Relaxed structures from a DFT study of interstitial H in amorphous In-Ga-Zn oxide (In:Ga:Zn = 1:3:2)

They can include metastable forms and reference structures, such as a clean host or a free molecule. Learned potentials proposed many of the starting structures, and made any amorphous part.

A periodic cell (Ga36HIn12O96Zn24, charge +1), relaxed in HSE06:
169
Lattice="12.8426 0 0 0 12.8426 0 0 0 12.8426" pbc="T T T"
In 2.219 3.084 0.137
O 8.321 11.742 0.073
O 7.139 1.409 0.301
Ga 5.967 2.848 0.317
O 3.99 8.593 0.342
Ga 10.108 12.114 0.304
Zn 10.274 7.707 0.376
In 8.905 2.643 0.503
Zn 0.143 5.811 0.514
In 3.489 6.453 0.497
O 6.382 9.748 0.477
O 7.309 4.077 0.637
Zn 12.091 2.838 0.715
O 0.763 12.055 0.75
O 10.491 3.88 0.863
O 1.588 6.961 1.122
O 2.266 1.279 1.245
O 4.445 2.963 1.289
O 0.74 4.098 1.348
In 7.324 6.027 1.345
O 9.807 9.357 1.317
In 4.454 10.475 1.317
Ga 7.162 12.685 1.272
O 11.398 6.534 1.402
Zn 0.673 8.519 1.444
Zn 7.912 9.137 1.483
O 5.368 12.439 1.744
Zn 4.117 1.129 2.001
O 10.791 12.019 1.982
Ga 10.546 5.12 2.237
O 4.199 5.774 2.312
Ga 1.089 11.286 2.398
O 9.068 1.704 2.47
O 7.057 7.696 2.451
O 12.675 9.889 2.47
Ga 10.861 10.197 2.515
O 2.664 10.365 2.517
O 11.987 1.948 2.651
O 7.901 11.904 2.747
Zn 1.075 1.605 2.755
O 8.822 5.417 2.76
Ga 10.629 0.785 2.923
Zn 5.063 4.036 2.922
Zn 0.664 4.832 3.153
O 6.332 2.485 3.331
O 5.18 9.735 3.302
Zn 6.28 11.287 3.525
O 1.149 12.639 3.635
O 11.545 4.713 3.786
Ga 3.292 6.15 3.837
O 3.517 1.624 3.874
Ga 8.084 2.22 3.936
O 1.483 6.406 3.917
Zn 5.918 7.886 3.931
O 1.161 3.129 4.072
O 10.171 10.126 4.19
O 6.322 5.309 4.276
In 3.382 9.685 4.424
Zn 8.998 11.722 4.445
O 4.554 12.254 4.4
Ga 8.157 5.217 4.49
O 10.326 0.312 4.635
Zn 12.085 2.947 4.559
O 3.769 4.47 4.569
Ga 2.577 0.169 4.729
In 5.453 1.317 4.843
O 3.978 7.602 4.775
O 8.839 3.554 4.948
O 11.819 7.587 4.912
Ga 0.796 7.63 5.138
H 4.772 11.569 5.066
Ga 2.649 3.09 5.221
O 1.45 9.362 5.164
Zn 11.011 5.863 5.343
O 7.271 11.371 5.312
O 7.51 1.29 5.483
Ga 10.869 9.039 5.465
O 9.116 6.352 5.59
O 6.886 8.314 5.619
Ga 5.406 4.629 5.774
O 2.505 11.57 5.941
O 2.271 1.392 6.074
O 4.692 10.279 6.133
O 4.914 2.842 6.187
Ga 6.511 9.969 6.232
Zn 11.178 0.325 6.37
O 12.05 2.267 6.492
Ga 0.839 10.746 6.453
Ga 8.322 7.663 6.588
O 12.017 9.856 6.634
O 1.472 6.983 6.722
Zn 3.441 7.216 6.731
Zn 8.114 3.026 6.795
O 9.597 8.952 6.809
O 5.246 0.269 6.914
O 1.87 3.75 6.864
O 6.963 4.598 6.882
O 11.968 5.105 6.851
Ga 4.016 11.771 7.048
O 4.512 5.634 7.06
O 12.824 12.356 7.078
In 7.594 12.671 7.118
O 9.626 12.308 7.236
Ga 1.052 2.092 7.26
Ga 11.341 3.594 7.692
Zn 10.253 10.608 7.741
Ga 5.305 1.935 7.777
Ga 0.54 5.827 7.831
O 7.046 10.641 7.85
O 9.552 3.486 8.078
Zn 3.295 4.42 8.142
O 7.115 1.735 8.188
O 1.233 10.125 8.243
O 7.509 7.524 8.257
O 3.813 8.308 8.298
In 6.334 5.798 8.395
Zn 12.523 8.909 8.361
O 3.581 11.534 8.751
O 4.158 2.806 8.879
O 12.393 7.103 8.869
Ga 2.895 9.811 8.862
O 1.067 1.426 8.955
O 1.842 5.33 9.05
In 0.114 12.286 9.155
O 12.204 3.724 9.271
O 11.477 10.363 9.304
In 7.069 9.274 9.387
O 4.74 5.777 9.706
Ga 9.099 4.109 9.75
O 11.516 0.913 9.918
Ga 4.2 7.552 9.959
O 7.499 5.097 10.073
O 5.369 0.658 10.248
Zn 7.169 1.462 10.191
Ga 12.807 2.297 10.217
O 8.546 0.032 10.271
O 10.067 5.56 10.339
Ga 11.616 6.527 10.432
O 8.796 9.899 10.473
Ga 4.278 2.092 10.565
O 5.891 8.071 10.622
O 3.528 9.676 10.552
O 6.325 10.83 10.626
In 4.472 11.645 10.698
Ga 9.954 1.094 10.773
Ga 1.828 5.695 10.815
Ga 10.584 9.718 10.781
O 8.879 2.647 10.873
O 1.041 12.04 11.001
Zn 8.528 6.429 11.111
O 2.808 7.227 11.129
Zn 5.714 5.087 11.237
Ga 7.923 11.406 11.164
O 10.898 8.015 11.328
O 5.553 3.162 11.394
O 0.113 5.811 11.436
O 2.878 1.587 11.566
O 0.327 2.454 11.995
Zn 2.445 9.009 11.976
O 11.111 11.045 12.014
O 2.87 4.792 12.072
Ga 0.123 11.015 12.223
Ga 2.127 0.098 12.511
Ga 5.725 8.286 12.46
O 0.668 9.325 12.472
O 10.245 1.042 12.629
O 3.535 11.708 12.557
O 5.627 6.388 12.747
O 8.398 7.189 12.78

A periodic cell (Ga36HIn12O96Zn24, charge +1), relaxed in r2SCAN:
169
Lattice="12.8426 0 0 0 12.8426 0 0 0 12.8426" pbc="T T T"
In 2.208 3.137 0.148
O 8.347 11.768 0.089
O 7.097 1.353 0.307
Ga 5.955 2.821 0.319
O 3.993 8.619 0.292
Ga 10.144 12.111 0.309
Zn 10.156 7.749 0.378
O 6.353 9.855 0.436
In 8.868 2.606 0.477
Zn 0.095 5.859 0.513
In 3.497 6.486 0.458
O 7.283 4.082 0.623
Zn 12.048 2.831 0.683
O 0.711 12.084 0.742
O 10.441 3.84 0.908
O 1.582 6.963 1.1
O 4.407 2.982 1.242
O 2.212 1.323 1.255
O 0.675 4.118 1.323
In 7.321 6.085 1.332
O 9.733 9.38 1.326
In 4.447 10.497 1.332
O 11.32 6.546 1.351
Zn 0.741 8.557 1.428
Ga 7.199 12.652 1.365
Zn 7.804 9.508 1.731
O 5.394 12.507 1.925
Zn 4.078 1.153 1.987
O 10.781 11.985 2.006
Ga 10.503 5.14 2.228
O 4.18 5.766 2.275
O 8.917 1.48 2.435
O 7.007 7.813 2.369
O 12.669 9.874 2.447
Ga 1.046 11.306 2.385
Ga 10.854 10.143 2.511
O 2.612 10.359 2.471
Zn 1.001 1.633 2.744
O 11.891 1.951 2.688
O 7.793 11.465 2.695
O 8.786 5.466 2.762
Zn 5.062 4.062 2.879
Ga 10.58 0.732 2.958
Zn 0.62 4.851 3.124
O 6.313 2.532 3.309
O 5.145 9.744 3.27
O 1.1 12.667 3.612
Zn 6.042 11.413 3.694
O 3.469 1.717 3.822
O 11.518 4.732 3.766
Ga 3.261 6.146 3.796
Ga 8.059 2.216 3.914
O 1.452 6.406 3.889
Zn 5.896 7.867 3.889
O 1.102 3.154 4.05
O 6.307 5.348 4.226
O 10.186 10.084 4.205
In 3.353 9.69 4.387
Zn 8.922 11.594 4.402
Zn 12.026 2.959 4.549
Ga 8.14 5.217 4.505
O 3.753 4.484 4.553
O 4.44 12.304 4.623
Ga 2.573 0.183 4.663
O 10.211 0.229 4.652
O 3.977 7.576 4.73
In 5.406 1.352 4.819
O 8.877 3.543 4.885
O 11.811 7.573 4.918
Ga 0.791 7.628 5.125
O 1.405 9.363 5.119
Ga 2.614 3.099 5.17
Zn 11.014 5.848 5.336
O 7.228 11.346 5.352
O 7.496 1.309 5.466
Ga 10.876 9.018 5.503
O 9.138 6.334 5.598
O 6.923 8.248 5.577
Ga 5.39 4.645 5.726
O 2.436 11.567 5.902
O 2.264 1.396 6.035
O 4.626 9.99 6.117
O 4.907 2.866 6.194
Ga 6.464 9.879 6.198
Zn 11.112 0.31 6.363
Ga 0.826 10.764 6.421
O 12.022 2.253 6.461
Ga 4.19 11.752 6.515
Ga 8.342 7.641 6.598
O 1.511 7.003 6.707
Zn 3.489 7.242 6.679
O 12.037 9.827 6.682
Zn 8.12 3.001 6.76
O 1.839 3.76 6.837
O 7.016 4.621 6.765
O 11.982 5.117 6.847
O 9.581 8.971 6.837
O 5.36 0.286 6.942
O 4.534 5.639 7.057
O 12.768 12.363 7.052
In 7.561 12.677 7.121
Ga 1.041 2.073 7.225
O 9.591 12.289 7.307
Ga 11.359 3.592 7.674
Ga 5.315 1.946 7.782
Ga 0.577 5.829 7.804
Zn 10.306 10.607 7.762
O 6.814 10.607 7.867
O 9.565 3.464 8.04
Zn 3.29 4.404 8.088
O 7.129 1.819 8.222
O 1.352 10.224 8.22
O 7.532 7.494 8.274
O 3.853 8.23 8.336
In 6.377 5.732 8.356
Zn 12.659 8.939 8.397
H 5.138 11.038 8.404
O 4.177 11.31 8.43
Ga 3.038 9.815 8.754
O 1.077 1.413 8.931
O 4.132 2.816 8.857
O 12.465 7.132 8.868
O 1.879 5.343 9.031
In 0.1 12.278 9.142
O 12.219 3.722 9.261
O 11.555 10.37 9.321
In 7.084 9.246 9.407
Ga 9.146 4.083 9.722
O 4.81 5.648 9.726
O 11.504 0.915 9.892
Ga 4.246 7.38 9.928
O 7.538 5.055 10.041
O 5.317 0.668 10.191
Zn 7.129 1.544 10.227
Ga 12.814 2.286 10.205
O 8.493 0.086 10.286
O 10.104 5.568 10.251
Ga 11.635 6.56 10.41
O 8.817 9.963 10.425
Ga 4.256 2.13 10.548
O 3.34 10.009 10.522
O 5.821 8.116 10.625
O 6.321 10.857 10.616
Ga 9.952 1.091 10.771
Ga 1.818 5.719 10.795
Ga 10.598 9.726 10.774
In 4.486 11.721 10.829
O 8.918 2.672 10.907
Zn 8.584 6.419 11.046
O 1.05 12.109 11.008
O 2.811 7.277 11.063
Ga 7.914 11.439 11.18
O 5.646 3.1 11.348
Zn 5.845 5.048 11.273
O 10.866 8.015 11.317
O 0.111 5.822 11.431
O 2.871 1.636 11.57
Zn 2.471 9.05 11.91
O 0.315 2.434 11.993
O 2.881 4.821 12.034
O 11.126 11.048 12.003
Ga 0.144 11.021 12.195
O 0.686 9.327 12.437
Ga 2.073 0.163 12.525
Ga 5.78 8.314 12.488
O 10.279 1.043 12.632
O 5.631 6.397 12.727
O 8.337 7.191 12.678
O 3.562 11.853 12.688

A periodic cell (Ga36HIn12O96Zn24, charge +1), relaxed in HSE06:
169
Lattice="12.8426 0 0 0 12.8426 0 0 0 12.8426" pbc="T T T"
In 2.191 3.139 0.128
O 8.328 11.754 0.07
O 7.101 1.353 0.349
Ga 5.963 2.822 0.328
O 3.978 8.614 0.282
Ga 10.118 12.105 0.31
Zn 10.168 7.748 0.388
O 6.33 9.84 0.443
In 8.864 2.597 0.515
Zn 0.107 5.872 0.513
In 3.496 6.484 0.473
O 7.288 4.078 0.638
Zn 12.053 2.851 0.691
O 0.729 12.086 0.739
O 10.432 3.831 0.919
O 1.59 6.98 1.095
O 2.21 1.338 1.236
O 4.418 2.979 1.246
O 0.681 4.125 1.322
In 7.333 6.085 1.324
O 9.736 9.38 1.33
In 4.428 10.482 1.329
Ga 7.153 12.611 1.333
O 11.321 6.529 1.352
Zn 0.774 8.591 1.418
Zn 7.8 9.486 1.72
O 5.362 12.483 1.903
Zn 4.07 1.162 1.988
O 10.759 11.989 2.002
Ga 10.501 5.135 2.231
O 4.173 5.766 2.281
O 7.006 7.795 2.368
O 12.668 9.892 2.442
Ga 1.055 11.308 2.381
O 8.95 1.525 2.466
Ga 10.856 10.151 2.508
O 2.601 10.331 2.465
Zn 1.017 1.634 2.745
O 11.907 1.939 2.698
O 7.773 11.475 2.681
O 8.784 5.465 2.762
Zn 5.046 4.054 2.888
Ga 10.586 0.735 2.962
Zn 0.615 4.852 3.13
O 6.306 2.525 3.321
O 5.126 9.74 3.261
O 1.129 12.667 3.599
Zn 6.029 11.405 3.688
O 3.468 1.718 3.827
O 11.511 4.731 3.772
Ga 3.265 6.14 3.805
Ga 8.049 2.222 3.923
O 1.46 6.407 3.89
Zn 5.899 7.865 3.89
O 1.108 3.159 4.05
O 10.187 10.071 4.196
O 6.307 5.343 4.25
In 3.351 9.671 4.382
Zn 8.92 11.585 4.38
Zn 12.038 2.958 4.546
Ga 8.137 5.221 4.5
O 10.226 0.205 4.647
O 3.754 4.482 4.562
O 4.446 12.323 4.624
Ga 2.58 0.185 4.667
O 3.974 7.572 4.733
In 5.402 1.36 4.823
O 8.85 3.549 4.898
O 11.822 7.576 4.933
Ga 0.801 7.625 5.128
O 1.42 9.358 5.128
Ga 2.611 3.097 5.171
Zn 11.014 5.856 5.345
O 7.229 11.341 5.343
O 7.487 1.3 5.46
Ga 10.887 9.024 5.5
O 9.129 6.33 5.604
O 6.935 8.263 5.569
Ga 5.391 4.642 5.742
O 2.438 11.572 5.902
O 2.252 1.395 6.028
O 4.628 10 6.094
O 4.91 2.861 6.193
Ga 6.461 9.884 6.192
Zn 11.107 0.301 6.367
Ga 0.836 10.764 6.434
O 12.025 2.258 6.468
Ga 4.192 11.753 6.506
Ga 8.344 7.649 6.591
O 1.513 6.991 6.705
Zn 3.49 7.229 6.688
O 12.042 9.835 6.675
Zn 8.123 3.013 6.772
O 1.848 3.744 6.838
O 6.997 4.609 6.798
O 9.594 8.963 6.831
O 5.359 0.283 6.942
O 11.986 5.121 6.857
O 4.533 5.63 7.069
O 12.761 12.351 7.074
In 7.558 12.676 7.091
Ga 1.039 2.072 7.223
O 9.575 12.284 7.304
Ga 11.362 3.596 7.676
Ga 5.32 1.943 7.774
Ga 0.572 5.843 7.814
Zn 10.301 10.605 7.762
O 6.807 10.601 7.86
O 9.572 3.472 8.048
Zn 3.285 4.387 8.093
O 7.128 1.798 8.21
O 1.364 10.207 8.211
O 7.518 7.504 8.259
O 3.861 8.236 8.334
In 6.385 5.738 8.364
Zn 12.656 8.952 8.396
H 5.145 11.034 8.386
O 4.19 11.304 8.414
Ga 3.049 9.821 8.745
O 1.061 1.418 8.927
O 4.15 2.802 8.865
O 12.465 7.142 8.872
O 1.87 5.332 9.035
In 0.087 12.299 9.15
O 12.215 3.719 9.26
O 11.55 10.376 9.324
In 7.079 9.248 9.396
Ga 9.152 4.087 9.728
O 4.828 5.662 9.725
O 11.502 0.921 9.914
Ga 4.253 7.384 9.919
O 7.549 5.066 10.041
O 5.326 0.658 10.231
Zn 7.142 1.522 10.203
Ga 12.81 2.292 10.204
O 8.51 0.082 10.292
O 10.118 5.566 10.251
Ga 11.638 6.569 10.411
O 8.819 9.956 10.401
O 3.339 10.027 10.508
Ga 4.268 2.122 10.557
O 5.818 8.13 10.62
O 6.33 10.85 10.608
Ga 9.95 1.103 10.784
Ga 1.82 5.729 10.794
Ga 10.597 9.73 10.772
In 4.503 11.707 10.833
O 8.914 2.672 10.898
Zn 8.604 6.415 11.049
O 2.814 7.28 11.039
O 1.03 12.121 11.007
Ga 7.925 11.43 11.157
Zn 5.847 5.048 11.272
O 10.862 8.022 11.312
O 5.633 3.107 11.368
O 0.117 5.847 11.429
O 2.866 1.642 11.562
Zn 2.466 9.046 11.88
O 0.309 2.461 11.986
O 11.116 11.05 12.008
O 2.863 4.837 12.052
Ga 0.135 11.038 12.198
O 0.693 9.352 12.432
Ga 2.085 0.163 12.518
Ga 5.756 8.312 12.48
O 10.249 1.036 12.64
O 5.629 6.405 12.729
O 8.36 7.166 12.689
O 3.562 11.843 12.672

A periodic cell (Ga36HIn12O96Zn24, charge -1), relaxed in r2SCAN:
169
Lattice="12.8426 0 0 0 12.8426 0 0 0 12.8426" pbc="T T T"
O 8.345 11.777 0.035
In 2.188 3.104 0.144
O 7.083 1.354 0.301
Ga 5.961 2.848 0.323
Zn 10.168 7.735 0.329
O 4.034 8.582 0.329
Ga 10.145 12.092 0.271
O 6.368 9.866 0.429
In 8.873 2.573 0.494
Zn 0.125 5.964 0.541
In 3.511 6.453 0.475
Zn 12.062 2.869 0.689
O 7.314 4.056 0.678
O 0.716 12.107 0.724
O 10.434 3.824 0.928
O 2.242 1.29 1.244
O 1.631 6.969 1.199
O 9.736 9.418 1.187
O 4.418 2.992 1.259
O 0.683 4.149 1.315
O 11.295 6.535 1.341
In 4.414 10.475 1.28
Ga 7.121 12.591 1.26
In 7.312 6.069 1.36
Zn 1.071 8.686 1.62
Zn 7.827 9.49 1.701
O 5.322 12.467 1.794
Zn 4.105 1.17 2.005
O 10.771 11.977 1.971
Ga 10.495 5.139 2.233
O 4.196 5.758 2.312
O 6.984 7.822 2.363
Ga 10.841 10.115 2.433
O 2.52 10.232 2.415
Ga 1.019 11.329 2.378
O 8.957 1.517 2.458
O 12.653 9.902 2.509
O 7.739 11.471 2.624
O 11.921 1.932 2.685
Zn 1.04 1.622 2.753
O 8.784 5.479 2.785
Ga 10.596 0.723 2.943
Zn 5.048 4.024 2.92
Zn 0.642 4.853 3.123
O 6.301 2.466 3.322
O 5.079 9.755 3.271
O 1.171 12.66 3.614
Zn 6.022 11.415 3.655
O 3.489 1.746 3.81
O 11.524 4.764 3.77
Ga 3.287 6.15 3.84
Ga 8.049 2.204 3.925
O 1.47 6.384 3.936
Zn 5.876 7.931 3.889
O 1.104 3.141 4.043
O 9.961 9.9 4.016
O 6.294 5.286 4.237
Zn 8.908 11.549 4.308
Zn 12.025 2.988 4.549
Ga 8.124 5.207 4.526
In 3.363 9.767 4.486
O 4.474 12.292 4.519
Ga 2.691 0.145 4.634
O 10.226 0.131 4.607
O 3.739 4.462 4.585
O 3.983 7.596 4.777
In 5.413 1.29 4.867
O 8.864 3.538 4.892
O 11.83 7.63 5.01
O 1.402 9.339 5.132
Ga 2.596 3.057 5.196
Ga 0.811 7.611 5.165
O 7.235 11.402 5.291
Zn 11.003 5.898 5.351
Ga 10.892 9.143 5.396
O 7.504 1.315 5.5
O 6.961 8.334 5.528
O 9.12 6.339 5.596
Ga 5.37 4.602 5.753
O 2.489 11.498 5.827
O 2.356 1.319 6.025
O 4.926 2.815 6.223
Ga 6.495 9.958 6.193
O 4.668 10.063 6.234
O 11.816 10.489 6.198
Zn 11.138 0.224 6.318
Ga 0.774 10.865 6.302
O 11.959 2.255 6.41
Ga 8.37 7.704 6.562
O 1.494 6.954 6.739
Zn 3.471 7.232 6.738
Zn 8.085 3.006 6.774
O 1.77 3.606 6.84
O 6.989 4.635 6.783
O 11.967 5.086 6.823
O 9.696 8.947 6.81
Ga 4.061 11.681 6.905
O 5.304 0.207 6.999
O 0.111 12.687 7.025
O 4.47 5.585 7.062
In 7.605 12.664 7.123
Ga 0.973 1.802 7.155
O 9.64 12.35 7.355
Ga 11.344 3.56 7.651
Zn 10.325 10.614 7.706
Ga 5.288 1.886 7.826
Ga 0.494 5.848 7.833
O 7.129 10.597 7.795
O 9.537 3.496 8.024
Zn 3.171 4.331 8.041
O 1.131 10.337 8.065
O 7.123 1.787 8.203
O 7.513 7.517 8.21
In 6.314 5.78 8.348
O 3.717 8.294 8.321
O 3.527 11.479 8.647
O 12.284 7.074 8.831
O 4.158 2.857 8.882
Ga 2.72 9.777 8.904
O 1.107 1.45 8.973
O 1.794 5.287 9.04
Zn 0.067 8.884 8.966
In 0.197 12.267 9.109
O 12.057 3.697 9.315
O 11.534 10.321 9.272
In 7.088 9.271 9.362
Ga 9.131 4.087 9.717
O 4.763 5.841 9.713
O 11.548 0.859 9.915
H 1.398 8.854 9.946
O 7.486 5.031 10.003
Ga 4.243 7.633 9.983
O 8.533 0.061 10.246
O 5.343 0.699 10.166
Zn 7.163 1.506 10.192
Ga 12.804 2.289 10.194
O 10.035 5.548 10.383
Ga 11.596 6.495 10.44
O 3.664 9.656 10.525
O 8.81 9.917 10.462
O 6.337 10.883 10.537
Ga 4.259 2.132 10.561
In 4.453 11.66 10.584
Ga 9.975 1.083 10.742
O 5.982 8.061 10.655
Ga 10.591 9.715 10.749
Ga 1.855 5.706 10.798
O 8.901 2.643 10.875
O 1.109 11.994 10.98
Zn 8.422 6.375 11.07
Ga 7.922 11.425 11.134
Zn 5.69 5.092 11.22
O 2.884 7.194 11.192
O 10.938 8.027 11.323
O 5.591 3.158 11.38
O 0.139 5.849 11.45
O 2.867 1.609 11.563
Zn 2.482 9.025 11.897
O 0.302 2.451 11.988
O 2.898 4.762 12.034
O 11.156 11.042 11.97
Ga 0.167 10.984 12.209
Ga 2.131 0.109 12.498
Ga 5.823 8.297 12.508
O 3.555 11.738 12.513
O 10.271 1.032 12.611
O 0.784 9.35 12.606
O 8.329 7.176 12.706
O 5.645 6.369 12.751

A periodic cell (Ga36HIn12O96Zn24, charge -1), relaxed in HSE06:
169
Lattice="12.8426 0 0 0 12.8426 0 0 0 12.8426" pbc="T T T"
O 8.325 11.77 0.027
In 2.166 3.106 0.122
O 7.086 1.361 0.338
Ga 5.967 2.856 0.33
Zn 10.184 7.736 0.341
O 4.012 8.588 0.322
Ga 10.121 12.091 0.271
O 6.345 9.851 0.437
In 8.866 2.569 0.528
Zn 0.133 5.962 0.536
In 3.507 6.456 0.484
Zn 12.06 2.878 0.696
O 7.318 4.061 0.684
O 0.734 12.112 0.721
O 10.423 3.816 0.939
O 2.241 1.307 1.225
O 1.633 6.983 1.183
O 9.74 9.416 1.199
Ga 7.091 12.572 1.246
O 4.433 2.993 1.269
O 0.682 4.148 1.316
In 7.323 6.077 1.348
O 11.3 6.519 1.344
In 4.399 10.471 1.276
Zn 1.085 8.707 1.598
Zn 7.822 9.475 1.691
O 5.3 12.453 1.78
Zn 4.099 1.181 2.004
O 10.754 11.983 1.965
Ga 10.492 5.136 2.236
O 4.185 5.763 2.315
O 6.992 7.808 2.37
Ga 10.846 10.127 2.431
O 2.519 10.228 2.412
Ga 1.028 11.332 2.371
O 8.975 1.543 2.482
O 12.655 9.919 2.498
O 7.723 11.479 2.617
O 11.93 1.92 2.693
Zn 1.053 1.623 2.754
O 8.781 5.478 2.782
Ga 10.598 0.724 2.945
Zn 5.034 4.022 2.93
Zn 0.635 4.853 3.129
O 6.298 2.459 3.335
O 5.059 9.756 3.269
O 1.197 12.66 3.599
Zn 6.011 11.409 3.654
O 3.485 1.748 3.815
O 11.515 4.762 3.776
Ga 3.288 6.147 3.846
Ga 8.04 2.203 3.935
O 1.474 6.389 3.929
Zn 5.876 7.939 3.888
O 1.107 3.146 4.043
O 9.984 9.908 4.017
O 6.292 5.276 4.257
Zn 8.905 11.543 4.295
Zn 12.034 2.984 4.545
Ga 8.122 5.208 4.516
In 3.36 9.754 4.489
O 4.483 12.313 4.524
Ga 2.697 0.145 4.637
O 10.233 0.122 4.602
O 3.736 4.462 4.592
O 3.977 7.594 4.777
In 5.41 1.301 4.868
O 8.84 3.54 4.899
O 11.838 7.63 5.018
O 1.414 9.334 5.142
Ga 2.593 3.053 5.194
Ga 0.816 7.608 5.163
O 7.236 11.392 5.287
Zn 11.002 5.903 5.361
Ga 10.899 9.141 5.396
O 7.495 1.305 5.497
O 6.962 8.342 5.528
O 9.108 6.333 5.598
Ga 5.369 4.601 5.767
O 2.493 11.496 5.825
O 2.34 1.315 6.016
O 4.926 2.811 6.22
Ga 6.491 9.959 6.192
O 4.668 10.072 6.217
O 11.832 10.466 6.213
Zn 11.129 0.223 6.321
Ga 0.782 10.864 6.318
O 11.965 2.257 6.415
Ga 8.367 7.706 6.555
O 1.493 6.941 6.731
Zn 3.468 7.218 6.744
Zn 8.088 3.012 6.779
O 1.78 3.59 6.84
O 6.971 4.621 6.814
O 11.969 5.09 6.835
O 9.694 8.943 6.798
Ga 4.066 11.683 6.898
O 5.302 0.207 7
O 0.101 12.675 7.034
O 4.47 5.578 7.072
In 7.602 12.655 7.099
Ga 0.971 1.804 7.152
O 9.626 12.337 7.344
Ga 11.348 3.563 7.652
Zn 10.334 10.608 7.704
Ga 5.296 1.886 7.812
Ga 0.495 5.856 7.839
O 7.114 10.596 7.793
O 9.544 3.498 8.024
Zn 3.171 4.313 8.049
O 1.144 10.352 8.08
O 7.123 1.762 8.191
O 7.502 7.526 8.199
O 3.717 8.299 8.317
In 6.325 5.785 8.355
O 3.554 11.475 8.644
O 12.293 7.081 8.835
O 4.172 2.833 8.887
Ga 2.736 9.786 8.898
O 1.094 1.446 8.965
O 1.792 5.283 9.043
Zn 0.069 8.898 8.969
In 0.198 12.28 9.111
O 12.062 3.685 9.309
O 11.532 10.322 9.281
In 7.09 9.273 9.355
Ga 9.134 4.085 9.714
O 4.783 5.853 9.709
O 11.55 0.855 9.934
H 1.411 8.845 9.945
O 7.499 5.043 10.005
Ga 4.244 7.635 9.972
O 5.36 0.69 10.22
Zn 7.183 1.475 10.165
Ga 12.801 2.285 10.192
O 8.555 0.048 10.256
O 10.054 5.54 10.366
Ga 11.6 6.503 10.436
O 8.811 9.91 10.449
O 3.663 9.664 10.519
O 6.346 10.878 10.53
Ga 4.276 2.125 10.572
O 5.972 8.082 10.646
In 4.468 11.649 10.582
Ga 9.977 1.089 10.754
Ga 1.855 5.712 10.797
Ga 10.59 9.718 10.753
O 8.899 2.637 10.855
O 1.091 12.011 10.979
Zn 8.459 6.369 11.071
Ga 7.929 11.415 11.123
Zn 5.697 5.103 11.221
O 2.895 7.189 11.18
O 10.931 8.029 11.317
O 5.567 3.177 11.403
O 0.143 5.866 11.443
O 2.861 1.619 11.551
Zn 2.465 9.012 11.87
O 0.292 2.469 11.981
O 11.146 11.045 11.979
O 2.874 4.777 12.055
Ga 0.158 11.006 12.21
Ga 2.142 0.113 12.487
Ga 5.785 8.306 12.492
O 3.559 11.741 12.497
O 10.243 1.03 12.619
O 0.778 9.373 12.591
O 8.36 7.148 12.714
O 5.642 6.388 12.755
